Relaxed structures: P63/mmc Sm(0001) on Fm-3m YH2(111)

1 cell of Sm(0001) on 1 of YH2(111), with [1-210] along [10-1]; the film is strained by +1.1% and +1.1% in the plane and −0.7% along its normal. The learned potential PET-MAD placed the film on the substrate, for up to three pairs of terminations. DFT then relaxed up to 6 Å on each side of the interface, with the rest of the substrate held and the rest of the film rigid, and the same atoms of each slab alone.

The interface (H8Sm4Y4), relaxed in r2SCAN+rVV10:
16
Lattice="3.671 0 0 -1.8355 3.1792 0 0 0 34.56" pbc="T T F"
H -0.007 2.123 6.598
Y 1.827 3.175 7.527
H 1.821 1.056 8.208
H 1.827 3.178 9.722
Y 1.827 1.057 10.495
H -0.008 2.118 11.239
H 1.832 1.058 12.737
Y -0.006 2.12 13.472
H 3.665 0.001 14.238
H 0.005 2.117 15.705
Y -1.829 3.175 16.485
H 1.84 1.057 17.166
Sm 1.832 1.064 19.474
Sm -1.802 3.151 22.453
Sm 1.888 1.028 25.364
Sm 0.058 2.08 28.126

The strained slab of P63/mmc Sm(0001) alone (Sm4), relaxed in r2SCAN+rVV10:
4
Lattice="3.671 0 0 -1.8355 3.1792 0 0 0 21.6" pbc="T T F"
Sm 1.838 1.054 6.506
Sm -1.815 3.166 9.281
Sm 1.876 1.043 12.239
Sm 0.046 2.095 15.001
